Relaxed crystal structures

Cr23RuO72 (Pm), relaxed in r2SCAN+rVV10:
{"group": "Pm", "cell": {"a": 13.992, "b": 11.361, "c": 8.304, "beta": 88.87}, "sites": [["Ru", "1a", 0.0082, 0, 0.1164], ["O", "1a", 0.8865, 0, 0.1142], ["O", "1a", 0.0455, 0, 0.3071], ["Cr", "1b", -0.003, 0.5, 0.1023], ["O", "1b", 0.8856, 0.5, 0.1183], ["O", "1b", 0.0393, 0.5, 0.2757], ["Cr", "2c", 0.001, 0.2505, 0.8928], ["O", "2c", 0.8898, 0.2451, 0.8824], ["O", "2c", 0.0445, 0.2574, 0.7172], ["O", "2c", 0.0462, 0.1249, 0.9855], ["O", "2c", 0.0366, 0.375, 0.9999], ["Cr", "1a", 0.3238, 0, 0.1015], ["O", "1a", 0.2117, 0, 0.1132], ["O", "1a", 0.3638, 0, 0.276], ["Cr", "1b", 0.3324, 0.5, 0.1034], ["O", "1b", 0.2211, 0.5, 0.1186], ["O", "1b", 0.374, 0.5, 0.277], ["Cr", "2c", 0.332, 0.2507, 0.8979], ["O", "2c", 0.2211, 0.2542, 0.8818], ["O", "2c", 0.3781, 0.2488, 0.7246], ["O", "2c", 0.3665, 0.1243, 0.0011], ["O", "2c", 0.3719, 0.3748, 0], ["Cr", "1a", 0.6643, 0, 0.1026], ["O", "1a", 0.553, 0, 0.1213], ["O", "1a", 0.7079, 0, 0.2748], ["Cr", "1b", 0.665, 0.5, 0.1016], ["O", "1b", 0.5535, 0.5, 0.1148], ["O", "1b", 0.7053, 0.5, 0.2761], ["Cr", "2c", 0.6666, 0.2502, 0.8966], ["O", "2c", 0.5555, 0.251, 0.8823], ["O", "2c", 0.7118, 0.2501, 0.7225], ["O", "2c", 0.7036, 0.1246, -0.0015], ["O", "2c", 0.7051, 0.3749, -0.001], ["Cr", "1a", 0.169, 0, 0.6095], ["O", "1a", 0.0582, 0, 0.635], ["O", "1a", 0.216, 0, 0.7791], ["Cr", "1b", 0.1673, 0.5, 0.6018], ["O", "1b", 0.056, 0.5, 0.613], ["O", "1b", 0.207, 0.5, 0.7768], ["Cr", "2c", 0.1704, 0.2496, 0.399], ["O", "2c", 0.0596, 0.2505, 0.3808], ["O", "2c", 0.2174, 0.247, 0.2261], ["O", "2c", 0.2064, 0.1251, 0.5045], ["O", "2c", 0.2084, 0.3751, 0.4995], ["Cr", "1a", 0.5025, 0, 0.6019], ["O", "1a", 0.391, 0, 0.6103], ["O", "1a", 0.5405, 0, 0.7781], ["Cr", "1b", 0.5012, 0.5, 0.6032], ["O", "1b", 0.3898, 0.5, 0.6181], ["O", "1b", 0.5427, 0.5, 0.7768], ["Cr", "2c", 0.5041, 0.2498, 0.398], ["O", "2c", 0.3931, 0.2482, 0.3849], ["O", "2c", 0.5487, 0.2505, 0.2235], ["O", "2c", 0.5432, 0.1251, 0.5], ["O", "2c", 0.5412, 0.3751, 0.5003], ["Cr", "1a", 0.8319, 0, 0.6043], ["O", "1a", 0.7204, 0, 0.6155], ["O", "1a", 0.8715, 0, 0.779], ["Cr", "1b", 0.835, 0.5, 0.6006], ["O", "1b", 0.7236, 0.5, 0.6147], ["O", "1b", 0.8759, 0.5, 0.7747], ["Cr", "2c", 0.8372, 0.2492, 0.397], ["O", "2c", 0.7264, 0.2502, 0.3798], ["O", "2c", 0.8842, 0.2462, 0.2241], ["O", "2c", 0.8734, 0.1249, 0.5026], ["O", "2c", 0.8749, 0.375, 0.4976]]}

Cr23OsO72 (Pm), relaxed in r2SCAN+rVV10:
{"group": "Pm", "cell": {"a": 14.068, "b": 11.359, "c": 8.254, "beta": 89.4}, "sites": [["Os", "1a", -0.0023, 0, 0.1115], ["O", "1a", 0.8773, 0, 0.1371], ["O", "1a", 0.0468, 0, 0.2993], ["Cr", "1b", -0.0016, 0.5, 0.1026], ["O", "1b", 0.8877, 0.5, 0.1214], ["O", "1b", 0.043, 0.5, 0.2761], ["Cr", "2c", -0.0002, 0.2529, 0.8862], ["O", "2c", 0.8893, 0.2509, 0.869], ["O", "2c", 0.0476, 0.2578, 0.7134], ["O", "2c", 0.0389, 0.1233, 0.9867], ["O", "2c", 0.0366, 0.3748, 0.999], ["Cr", "1a", 0.3271, 0, 0.1026], ["O", "1a", 0.2159, 0, 0.1138], ["O", "1a", 0.3673, 0, 0.2785], ["Cr", "1b", 0.3326, 0.5, 0.1033], ["O", "1b", 0.222, 0.5, 0.1193], ["O", "1b", 0.3753, 0.5, 0.2778], ["Cr", "2c", 0.3317, 0.2502, 0.8972], ["O", "2c", 0.2213, 0.2516, 0.8821], ["O", "2c", 0.3761, 0.2488, 0.7224], ["O", "2c", 0.3684, 0.1246, 0.0011], ["O", "2c", 0.3713, 0.3749, -0.0007], ["Cr", "1a", 0.6599, 0, 0.1047], ["O", "1a", 0.5491, 0, 0.1162], ["O", "1a", 0.6997, 0, 0.2811], ["Cr", "1b", 0.6652, 0.5, 0.1025], ["O", "1b", 0.5546, 0.5, 0.1187], ["O", "1b", 0.7078, 0.5, 0.277], ["Cr", "2c", 0.6644, 0.2497, 0.8973], ["O", "2c", 0.5539, 0.2513, 0.8816], ["O", "2c", 0.7089, 0.2481, 0.7227], ["O", "2c", 0.701, 0.1247, 0.0022], ["O", "2c", 0.704, 0.3748, -0.0012], ["Cr", "1a", 0.1686, 0, 0.6079], ["O", "1a", 0.0583, 0, 0.6323], ["O", "1a", 0.2155, 0, 0.7792], ["Cr", "1b", 0.167, 0.5, 0.6011], ["O", "1b", 0.0564, 0.5, 0.615], ["O", "1b", 0.2087, 0.5, 0.7763], ["Cr", "2c", 0.1694, 0.2495, 0.3965], ["O", "2c", 0.0592, 0.2496, 0.3755], ["O", "2c", 0.2166, 0.2471, 0.2238], ["O", "2c", 0.2059, 0.125, 0.5029], ["O", "2c", 0.207, 0.3751, 0.4979], ["Cr", "1a", 0.5022, 0, 0.6028], ["O", "1a", 0.3916, 0, 0.6164], ["O", "1a", 0.5439, 0, 0.778], ["Cr", "1b", 0.5016, 0.5, 0.6044], ["O", "1b", 0.391, 0.5, 0.6207], ["O", "1b", 0.5447, 0.5, 0.7786], ["Cr", "2c", 0.5033, 0.2501, 0.3971], ["O", "2c", 0.393, 0.2494, 0.3812], ["O", "2c", 0.5483, 0.2506, 0.2227], ["O", "2c", 0.5417, 0.125, 0.4998], ["O", "2c", 0.5408, 0.375, 0.5009], ["Cr", "1a", 0.8355, 0, 0.6091], ["O", "1a", 0.7249, 0, 0.623], ["O", "1a", 0.8776, 0, 0.7846], ["Cr", "1b", 0.8353, 0.5, 0.6], ["O", "1b", 0.7247, 0.5, 0.6157], ["O", "1b", 0.8776, 0.5, 0.7746], ["Cr", "2c", 0.8372, 0.2483, 0.3968], ["O", "2c", 0.7269, 0.2484, 0.3798], ["O", "2c", 0.8828, 0.2445, 0.2225], ["O", "2c", 0.8745, 0.1246, 0.5048], ["O", "2c", 0.8746, 0.3748, 0.4964]]}

MnCr22VO72 (Pm), relaxed in r2SCAN+rVV10:
{"group": "Pm", "cell": {"a": 14.029, "b": 11.376, "c": 8.239, "beta": 90.19}, "sites": [["Mn", "1a", 0.0021, 0, 0.1014], ["O", "1a", 0.8922, 0, 0.1135], ["O", "1a", 0.045, 0, 0.2754], ["V", "1b", -0.002, 0.5, 0.1142], ["O", "1b", 0.8849, 0.5, 0.1394], ["O", "1b", 0.0482, 0.5, 0.2902], ["Cr", "2c", -0.0007, 0.2491, 0.8945], ["O", "2c", 0.8882, 0.2456, 0.8796], ["O", "2c", 0.0433, 0.2465, 0.7196], ["O", "2c", 0.0402, 0.1184, 0.0033], ["O", "2c", 0.0367, 0.3674, 0.997], ["Cr", "1a", 0.3338, 0, 0.1047], ["O", "1a", 0.2228, 0, 0.122], ["O", "1a", 0.3786, 0, 0.279], ["Cr", "1b", 0.332, 0.5, 0.1008], ["O", "1b", 0.2212, 0.5, 0.1127], ["O", "1b", 0.3742, 0.5, 0.2771], ["Cr", "2c", 0.3331, 0.2493, 0.8963], ["O", "2c", 0.2222, 0.2484, 0.8799], ["O", "2c", 0.3768, 0.2488, 0.7218], ["O", "2c", 0.372, 0.1246, 0.001], ["O", "2c", 0.3714, 0.3747, -0.0013], ["Cr", "1a", 0.6683, 0, 0.104], ["O", "1a", 0.5579, 0, 0.1266], ["O", "1a", 0.7168, 0, 0.276], ["Cr", "1b", 0.666, 0.5, 0.1056], ["O", "1b", 0.5548, 0.5, 0.1133], ["O", "1b", 0.7045, 0.5, 0.2838], ["Cr", "2c", 0.6665, 0.2508, 0.8982], ["O", "2c", 0.5555, 0.2506, 0.883], ["O", "2c", 0.7094, 0.2525, 0.7231], ["O", "2c", 0.7057, 0.1243, -0.0011], ["O", "2c", 0.7052, 0.3741, 0.0041], ["Cr", "1a", 0.1685, 0, 0.6014], ["O", "1a", 0.0572, 0, 0.6079], ["O", "1a", 0.2077, 0, 0.7797], ["Cr", "1b", 0.163, 0.5, 0.602], ["O", "1b", 0.0532, 0.5, 0.6295], ["O", "1b", 0.2125, 0.5, 0.7726], ["Cr", "2c", 0.1663, 0.2486, 0.3952], ["O", "2c", 0.0556, 0.2408, 0.3775], ["O", "2c", 0.2107, 0.2495, 0.2211], ["O", "2c", 0.2082, 0.1249, 0.4997], ["O", "2c", 0.201, 0.3743, 0.4989], ["Cr", "1a", 0.4992, 0, 0.606], ["O", "1a", 0.3882, 0, 0.621], ["O", "1a", 0.5428, 0, 0.7813], ["Cr", "1b", 0.5015, 0.5, 0.6022], ["O", "1b", 0.3907, 0.5, 0.6189], ["O", "1b", 0.5461, 0.5, 0.7765], ["Cr", "2c", 0.5001, 0.2494, 0.3974], ["O", "2c", 0.3893, 0.2505, 0.3809], ["O", "2c", 0.5438, 0.248, 0.2228], ["O", "2c", 0.538, 0.1248, 0.5029], ["O", "2c", 0.5395, 0.3748, 0.4988], ["Cr", "1a", 0.8336, 0, 0.6085], ["O", "1a", 0.723, 0, 0.627], ["O", "1a", 0.8799, 0, 0.7822], ["Cr", "1b", 0.835, 0.5, 0.6017], ["O", "1b", 0.7242, 0.5, 0.6155], ["O", "1b", 0.8772, 0.5, 0.7779], ["Cr", "2c", 0.8337, 0.2491, 0.3979], ["O", "2c", 0.7228, 0.2503, 0.3821], ["O", "2c", 0.8771, 0.2436, 0.2231], ["O", "2c", 0.8713, 0.1245, 0.5043], ["O", "2c", 0.8735, 0.3741, 0.4993]]}

Cr22VReO72 (Pm), relaxed in r2SCAN+rVV10:
{"group": "Pm", "cell": {"a": 13.759, "b": 11.448, "c": 8.38, "beta": 89.81}, "sites": [["Re", "1a", 0.017, 0, 0.1081], ["O", "1a", 0.8954, 0, 0.1202], ["O", "1a", 0.0525, 0, 0.3005], ["Cr", "1b", -0.0081, 0.5, 0.1006], ["O", "1b", 0.8788, 0.5, 0.1067], ["O", "1b", 0.0303, 0.5, 0.275], ["Cr", "2c", -0.0035, 0.2562, 0.8962], ["O", "2c", 0.8838, 0.2486, 0.8941], ["O", "2c", 0.0331, 0.2573, 0.7202], ["O", "2c", 0.0452, 0.1321, 0.0017], ["O", "2c", 0.0356, 0.3776, 0.9978], ["Cr", "1a", 0.3102, 0, 0.0907], ["O", "1a", 0.1942, 0, 0.0876], ["O", "1a", 0.3444, 0, 0.2672], ["Cr", "1b", 0.3264, 0.5, 0.0977], ["O", "1b", 0.213, 0.5, 0.1145], ["O", "1b", 0.3696, 0.5, 0.2696], ["Cr", "2c", 0.3246, 0.2505, 0.897], ["O", "2c", 0.2114, 0.2539, 0.8791], ["O", "2c", 0.3699, 0.2469, 0.7262], ["O", "2c", 0.3578, 0.1233, 0.0008], ["O", "2c", 0.3649, 0.374, -0.0024], ["Cr", "1a", 0.6589, 0, 0.1034], ["O", "1a", 0.5461, 0, 0.125], ["O", "1a", 0.7074, 0, 0.2726], ["Cr", "1b", 0.657, 0.5, 0.1011], ["O", "1b", 0.5444, 0.5, 0.118], ["O", "1b", 0.7021, 0.5, 0.2729], ["Cr", "2c", 0.6574, 0.2495, 0.9016], ["O", "2c", 0.5446, 0.2474, 0.8861], ["O", "2c", 0.7029, 0.2491, 0.7297], ["O", "2c", 0.6982, 0.1243, 0.0013], ["O", "2c", 0.6971, 0.3749, 0.0004], ["Cr", "1a", 0.1796, 0, 0.6057], ["O", "1a", 0.067, 0, 0.6344], ["O", "1a", 0.2304, 0, 0.7728], ["Cr", "1b", 0.1957, 0.5, 0.5996], ["O", "1b", 0.0826, 0.5, 0.5806], ["O", "1b", 0.2137, 0.5, 0.784], ["Cr", "2c", 0.18, 0.2511, 0.4015], ["O", "2c", 0.0666, 0.2603, 0.4023], ["O", "2c", 0.2145, 0.2469, 0.2227], ["O", "2c", 0.2141, 0.1234, 0.5005], ["O", "2c", 0.2285, 0.3696, 0.4998], ["Cr", "1a", 0.5098, 0, 0.5954], ["O", "1a", 0.3962, 0, 0.5942], ["O", "1a", 0.5459, 0, 0.7735], ["V", "1b", 0.4893, 0.5, 0.6023], ["O", "1b", 0.3712, 0.5, 0.611], ["O", "1b", 0.533, 0.5, 0.7796], ["Cr", "2c", 0.5069, 0.2469, 0.3945], ["O", "2c", 0.394, 0.2349, 0.3752], ["O", "2c", 0.5554, 0.2505, 0.2239], ["O", "2c", 0.5516, 0.1239, 0.4982], ["O", "2c", 0.5353, 0.3693, 0.4969], ["Cr", "1a", 0.8439, 0, 0.6102], ["O", "1a", 0.7311, 0, 0.6206], ["O", "1a", 0.886, 0, 0.7847], ["Cr", "1b", 0.8439, 0.5, 0.6003], ["O", "1b", 0.7317, 0.5, 0.6234], ["O", "1b", 0.8937, 0.5, 0.7689], ["Cr", "2c", 0.8448, 0.2473, 0.4026], ["O", "2c", 0.7324, 0.2459, 0.3876], ["O", "2c", 0.8902, 0.2431, 0.2302], ["O", "2c", 0.8837, 0.1247, 0.5095], ["O", "2c", 0.8813, 0.3752, 0.4976]]}

Cr22ReO68(PO4) (Pm), relaxed in r2SCAN+rVV10:
{"group": "Pm", "cell": {"a": 13.793, "b": 11.344, "c": 8.376, "beta": 90.3}, "sites": [["Re", "1a", 0.0156, 0, 0.1078], ["O", "1a", 0.8944, 0, 0.1193], ["O", "1a", 0.0522, 0, 0.3002], ["Cr", "1b", 0.993, 0.5, 0.1035], ["O", "1b", 0.8803, 0.5, 0.1137], ["O", "1b", 0.0347, 0.5, 0.2767], ["Cr", "2c", 0.9957, 0.2566, 0.8931], ["O", "2c", 0.8832, 0.2491, 0.8888], ["O", "2c", 0.0327, 0.2581, 0.7179], ["O", "2c", 0.0446, 0.1322, 0.0003], ["O", "2c", 0.0353, 0.3774, 0.998], ["Cr", "1a", 0.3104, 0, 0.0951], ["O", "1a", 0.1947, 0, 0.0905], ["O", "1a", 0.3453, 0, 0.272], ["Cr", "1b", 0.3264, 0.5, 0.0962], ["O", "1b", 0.2132, 0.5, 0.1105], ["O", "1b", 0.3691, 0.5, 0.2687], ["Cr", "2c", 0.3246, 0.2497, 0.896], ["O", "2c", 0.2115, 0.2535, 0.8769], ["O", "2c", 0.3698, 0.2439, 0.726], ["O", "2c", 0.358, 0.1232, 0.004], ["O", "2c", 0.3658, 0.3735, 0.9966], ["Cr", "1a", 0.6598, 0, 0.1092], ["O", "1a", 0.5475, 0, 0.1317], ["O", "1a", 0.7098, 0, 0.2781], ["Cr", "1b", 0.6554, 0.5, 0.0974], ["O", "1b", 0.5429, 0.5, 0.1085], ["O", "1b", 0.6984, 0.5, 0.2711], ["Cr", "2c", 0.6558, 0.2488, 0.9018], ["O", "2c", 0.5431, 0.2459, 0.8923], ["O", "2c", 0.6983, 0.2456, 0.7285], ["O", "2c", 0.6982, 0.1246, 0.0058], ["O", "2c", 0.6981, 0.3741, -0.0004], ["Cr", "1a", 0.18, 0, 0.607], ["O", "1a", 0.0677, 0, 0.634], ["O", "1a", 0.2307, 0, 0.7748], ["Cr", "1b", 0.1926, 0.5, 0.5988], ["O", "1b", 0.0793, 0.5, 0.5953], ["O", "1b", 0.223, 0.5, 0.7789], ["Cr", "2c", 0.1795, 0.2505, 0.3985], ["O", "2c", 0.0662, 0.2572, 0.3948], ["O", "2c", 0.216, 0.245, 0.2215], ["O", "2c", 0.2149, 0.1241, 0.5017], ["O", "2c", 0.2261, 0.3718, 0.4961], ["Cr", "1a", 0.5089, 0, 0.5963], ["O", "1a", 0.3956, 0, 0.5958], ["O", "1a", 0.5451, 0, 0.7747], ["P", "1b", 0.4934, 0.5, 0.6151], ["O", "1b", 0.3861, 0.5, 0.6072], ["O", "1b", 0.5486, 0.5, 0.767], ["Cr", "2c", 0.5058, 0.2601, 0.4101], ["O", "2c", 0.3933, 0.2507, 0.3917], ["O", "2c", 0.5514, 0.2635, 0.2387], ["O", "2c", 0.5478, 0.1298, 0.5047], ["O", "2c", 0.5352, 0.3891, 0.5105], ["Cr", "1a", 0.8427, 0, 0.6109], ["O", "1a", 0.7303, 0, 0.6235], ["O", "1a", 0.8873, 0, 0.7844], ["Cr", "1b", 0.8465, 0.5, 0.5998], ["O", "1b", 0.7348, 0.5, 0.6184], ["O", "1b", 0.8944, 0.5, 0.7708], ["Cr", "2c", 0.8437, 0.2479, 0.4005], ["O", "2c", 0.7313, 0.2495, 0.388], ["O", "2c", 0.887, 0.2424, 0.2272], ["O", "2c", 0.8822, 0.1246, 0.5086], ["O", "2c", 0.8842, 0.3748, 0.4961]]}

Cr22VReO72 (Pm), relaxed in r2SCAN+rVV10:
{"group": "Pm", "cell": {"a": 14.119, "b": 11.441, "c": 8.177, "beta": 92}, "sites": [["Re", "1a", -0.0167, 0, 0.0731], ["O", "1a", 0.866, 0, 0.0993], ["O", "1a", 0.0312, 0, 0.2642], ["Cr", "1b", 0.9876, 0.5, 0.0938], ["O", "1b", 0.8785, 0.5, 0.1144], ["O", "1b", 0.0358, 0.5, 0.2685], ["Cr", "2c", 0.9902, 0.2608, 0.8776], ["O", "2c", 0.8804, 0.2556, 0.8573], ["O", "2c", 0.0338, 0.2616, 0.705], ["O", "2c", 0.0302, 0.1313, -0.0148], ["O", "2c", 0.031, 0.375, 0.9964], ["Cr", "1a", 0.3228, 0, 0.0983], ["O", "1a", 0.2121, 0, 0.1089], ["O", "1a", 0.3666, 0, 0.2765], ["Cr", "1b", 0.3269, 0.5, 0.0972], ["O", "1b", 0.2169, 0.5, 0.1136], ["O", "1b", 0.3735, 0.5, 0.2735], ["Cr", "2c", 0.3245, 0.2497, 0.8917], ["O", "2c", 0.214, 0.2502, 0.8677], ["O", "2c", 0.3679, 0.2482, 0.7185], ["O", "2c", 0.3619, 0.1247, -0.0014], ["O", "2c", 0.3638, 0.3747, 0.9954], ["Cr", "1a", 0.6556, 0, 0.1139], ["O", "1a", 0.5455, 0, 0.1279], ["O", "1a", 0.7015, 0, 0.2912], ["Cr", "1b", 0.6616, 0.5, 0.109], ["O", "1b", 0.5518, 0.5, 0.1273], ["O", "1b", 0.7092, 0.5, 0.2848], ["Cr", "2c", 0.6549, 0.2496, 0.9047], ["O", "2c", 0.5445, 0.2518, 0.8838], ["O", "2c", 0.6968, 0.2452, 0.7304], ["O", "2c", 0.6929, 0.1251, 0.0125], ["O", "2c", 0.6971, 0.3741, 0.0067], ["Cr", "1a", 0.5096, 0, 0.6032], ["O", "1a", 0.3998, 0, 0.6199], ["O", "1a", 0.5576, 0, 0.7789], ["Cr", "1b", 0.5102, 0.5, 0.6054], ["O", "1b", 0.3999, 0.5, 0.6137], ["O", "1b", 0.5525, 0.5, 0.7846], ["Cr", "2c", 0.507, 0.2509, 0.3986], ["O", "2c", 0.3965, 0.2516, 0.3816], ["O", "2c", 0.5474, 0.2518, 0.2229], ["O", "2c", 0.5457, 0.1245, 0.5002], ["O", "2c", 0.547, 0.3745, 0.5042], ["Cr", "1a", 0.8545, 0, 0.6204], ["O", "1a", 0.7471, 0, 0.6566], ["O", "1a", 0.9154, 0, 0.7902], ["V", "1b", 0.8455, 0.5, 0.609], ["O", "1b", 0.7356, 0.5, 0.6481], ["O", "1b", 0.9073, 0.5, 0.7809], ["Cr", "2c", 0.8401, 0.2451, 0.3952], ["O", "2c", 0.7294, 0.2425, 0.3804], ["O", "2c", 0.8815, 0.2377, 0.2183], ["O", "2c", 0.882, 0.1218, 0.5093], ["O", "2c", 0.8779, 0.368, 0.4902], ["Cr", "1a", 0.1816, 0, 0.5901], ["O", "1a", 0.0714, 0, 0.5976], ["O", "1a", 0.224, 0, 0.7698], ["Cr", "1b", 0.1796, 0.5, 0.5891], ["O", "1b", 0.0698, 0.5, 0.5972], ["O", "1b", 0.2224, 0.5, 0.7686], ["Cr", "2c", 0.1785, 0.2495, 0.3846], ["O", "2c", 0.0681, 0.2474, 0.3682], ["O", "2c", 0.2185, 0.2492, 0.2083], ["O", "2c", 0.2186, 0.1249, 0.4891], ["O", "2c", 0.2169, 0.3747, 0.4878]]}

Cr22VReO72 (Cm), relaxed in r2SCAN+rVV10:
{"group": "Cm", "cell": {"a": 27.509, "b": 11.45, "c": 8.379, "beta": 89.79}, "sites": [["Re", "2a", 0.0089, 0, 0.1073], ["O", "2a", 0.9481, 0, 0.1172], ["O", "2a", 0.026, 0, 0.3004], ["Cr", "2a", 0.4958, 0, 0.0993], ["O", "2a", 0.4392, 0, 0.104], ["O", "2a", 0.5145, 0, 0.2741], ["Cr", "4b", 0.9987, 0.2562, 0.8954], ["O", "4b", 0.9423, 0.2485, 0.893], ["O", "4b", 0.017, 0.2577, 0.7195], ["O", "4b", 0.023, 0.1321, 0.0006], ["O", "4b", 0.018, 0.3774, 0.9978], ["Cr", "2a", 0.1551, 0, 0.0916], ["O", "2a", 0.097, 0, 0.0882], ["O", "2a", 0.1721, 0, 0.2681], ["Cr", "2a", 0.6635, 0, 0.0979], ["O", "2a", 0.6068, 0, 0.1162], ["O", "2a", 0.6856, 0, 0.2691], ["Cr", "4b", 0.1624, 0.2504, 0.8975], ["O", "4b", 0.1058, 0.2541, 0.8794], ["O", "4b", 0.1851, 0.2466, 0.7266], ["O", "4b", 0.1789, 0.1232, 0.0014], ["O", "4b", 0.1826, 0.3741, 0.9976], ["Cr", "2a", 0.3285, 0, 0.1055], ["O", "2a", 0.2719, 0, 0.1221], ["O", "2a", 0.351, 0, 0.2771], ["Cr", "2a", 0.8303, 0, 0.0995], ["O", "2a", 0.7742, 0, 0.1234], ["O", "2a", 0.8551, 0, 0.268], ["Cr", "4b", 0.3289, 0.2489, 0.9017], ["O", "4b", 0.2725, 0.2484, 0.8865], ["O", "4b", 0.3515, 0.2461, 0.7297], ["O", "4b", 0.3486, 0.1246, 0.0046], ["O", "4b", 0.3495, 0.3752, -0.003], ["Cr", "2a", 0.089, 0, 0.6068], ["O", "2a", 0.0327, 0, 0.6368], ["O", "2a", 0.1148, 0, 0.7732], ["Cr", "2a", 0.5991, 0, 0.5988], ["O", "2a", 0.5426, 0, 0.576], ["O", "2a", 0.6066, 0, 0.784], ["Cr", "4b", 0.09, 0.2508, 0.4013], ["O", "4b", 0.0333, 0.2617, 0.4013], ["O", "4b", 0.1075, 0.2459, 0.2227], ["O", "4b", 0.1064, 0.123, 0.5012], ["O", "4b", 0.1148, 0.3684, 0.4994], ["Cr", "2a", 0.2556, 0, 0.5959], ["O", "2a", 0.1987, 0, 0.597], ["O", "2a", 0.2743, 0, 0.7733], ["V", "2a", 0.7437, 0, 0.6026], ["O", "2a", 0.6844, 0, 0.6088], ["O", "2a", 0.7648, 0, 0.7807], ["Cr", "4b", 0.2534, 0.2467, 0.3953], ["O", "4b", 0.197, 0.2334, 0.3761], ["O", "4b", 0.2775, 0.2511, 0.2245], ["O", "4b", 0.2762, 0.124, 0.4982], ["O", "4b", 0.2671, 0.3695, 0.4982], ["Cr", "2a", 0.9195, 0, 0.6095], ["O", "2a", 0.8631, 0, 0.6176], ["O", "2a", 0.9399, 0, 0.7846], ["Cr", "2a", 0.4243, 0, 0.5992], ["O", "2a", 0.3683, 0, 0.6274], ["O", "2a", 0.4505, 0, 0.7657], ["Cr", "4b", 0.9222, 0.2472, 0.4018], ["O", "4b", 0.866, 0.2483, 0.3867], ["O", "4b", 0.9449, 0.2413, 0.2294], ["O", "4b", 0.9404, 0.1245, 0.51], ["O", "4b", 0.9417, 0.375, 0.4953]]}
